Relaxed point defects in HfTaN2 (Pbcm)

Each is one defect in a periodic cell, named by the atoms that it adds and removes. Nearby atoms may have rearranged, and its site needn't be the most stable one. Unless it was free, the lattice is the bulk crystal's, which may come from another functional.

One interstitial He atom (HeHf16N32Ta16), relaxed in r2SCAN with the lattice free:
65
Lattice="-6.1116 -5.2759 -5.5346 6.107 -5.2705 -5.5346 6.107 -5.2705 5.5346" pbc="T T T"
Hf 0.763 -10.117 -9.685
N -0.835 -9.238 -8.304
N 2.319 -9.236 -8.301
Ta 3.779 -13.645 -6.926
Ta 2.289 -11.01 -6.931
Ta -2.328 -8.375 -6.911
Hf 0.763 -8.359 -6.916
Ta 3.778 -8.369 -6.905
N 5.272 -14.508 -5.532
N 3.782 -11.866 -5.539
N -0.826 -9.246 -5.54
N 2.304 -9.245 -5.536
N 5.281 -9.231 -5.521
N -2.341 -6.597 -5.533
N 0.788 -6.621 -5.544
N 3.756 -6.59 -5.529
Hf 5.338 -12.763 -4.151
Hf 0.755 -10.142 -4.151
Ta 3.792 -10.081 -4.151
Hf 6.871 -10.126 -4.151
Hf -0.809 -7.503 -4.151
Ta 2.302 -7.493 -4.151
Hf 5.3 -7.465 -4.151
Hf 0.761 -4.986 -4.151
Ta -2.313 -4.825 -4.151
Ta 3.775 -4.824 -4.151
N 3.782 -11.866 -2.763
N 6.901 -11.873 -2.766
N -0.826 -9.246 -2.762
N 2.304 -9.245 -2.766
N 5.281 -9.231 -2.781
N 8.421 -9.227 -2.777
N -2.341 -6.597 -2.769
N 0.788 -6.621 -2.758
N 3.756 -6.59 -2.773
N 6.906 -6.597 -2.782
N -0.813 -3.951 -2.766
N 2.29 -3.944 -2.776
Ta 2.289 -11.01 -1.371
Hf 5.315 -10.981 -1.394
Ta 8.395 -10.995 -1.39
Hf 0.763 -8.359 -1.385
Ta 3.778 -8.369 -1.397
Hf 6.868 -8.351 -1.41
Hf -0.792 -5.711 -1.374
Ta 2.289 -5.724 -1.377
Hf 5.309 -5.714 -1.399
Hf 0.761 -3.08 -1.357
N 2.319 -9.236 -0.001
N 5.294 -9.221 -0.001
N 8.397 -9.214 0.009
N 0.794 -6.603 -0.002
N 3.746 -6.591 -0.016
N 6.91 -6.625 0
N 2.314 -3.956 0.009
N 0.799 -1.326 0.015
He 6.839 -8.351 1.384
Ta 2.268 -7.475 1.384
Hf 5.172 -7.415 1.384
Ta 8.537 -7.377 1.384
Ta 3.782 -4.81 1.384
Ta 2.312 -2.174 1.384
N 3.746 -6.591 2.783
N 6.91 -6.625 2.767
Hf 5.309 -5.714 4.166
